Relaxed surfaces of GeSe2 (Fdd2)

Miller indices refer to the conventional cell with roughly a = 12.3 Å, b = 24.0 Å, c = 7.9 Å. A slab's termination, or an adsorbate's site, needn't be the most stable one. Unless it was free, the lattice is the bulk crystal's, which may come from another functional.

A (001) slab (18 Ge and 36 Se atoms), relaxed in r2SCAN+rVV10 with the first 23 atoms held:
54
Lattice="12.384 0 0 -6.192 11.8434 0 0 0 25.1654" pbc="T T F"
Se 6.909 3.049 10.524
Se -0.717 8.795 10.524
Ge 4.625 2.649 10.949
Ge 1.567 9.194 10.949
Ge 3.096 5.922 11.068
Se 4.169 0.463 11.703
Se 2.023 11.38 11.703
Se 10.005 2.873 12.311
Se -3.813 8.97 12.311
Se 3.702 4.157 12.538
Se 2.49 7.686 12.538
Ge 7.721 3.273 12.736
Ge -1.529 8.571 12.736
Ge 6.192 0 12.855
Se 7.265 5.459 13.49
Se -1.073 6.385 13.49
Se 0.717 3.049 14.097
Se 5.475 8.795 14.097
Se 6.798 1.764 14.325
Se -0.606 10.079 14.325
Ge 10.817 2.649 14.523
Ge -4.625 9.194 14.523
Ge -3.096 5.922 14.642
Se 0.644 3.013 6.978
Se 5.548 8.83 6.978
Se 10.379 0.499 8.01
Se -4.187 11.345 8.01
Ge -1.429 2.758 8.086
Ge 7.621 9.085 8.086
Se 3.882 2.863 8.705
Se 2.31 8.98 8.705
Se 9.73 4.388 8.799
Se -3.538 7.456 8.799
Ge 1.622 3.301 9.101
Ge 4.57 8.542 9.101
Ge 0 0 9.192
Se 1.086 5.443 9.903
Se 5.106 6.4 9.903
Se 0.557 1.8 10.642
Se 5.635 10.043 10.642
Se 10.389 0.421 15.164
Se -4.197 11.423 15.164
Se 3.68 3.785 16.012
Se 2.512 8.059 16.012
Se 9.798 4.104 16.097
Se -3.606 7.74 16.097
Ge 0 0 16.358
Ge 1.376 3.369 16.355
Ge 4.816 8.474 16.355
Ge 3.096 5.922 16.881
Se 0.915 5.319 17.628
Se 5.277 6.524 17.628
Se 0.552 1.747 17.846
Se 5.64 10.097 17.846
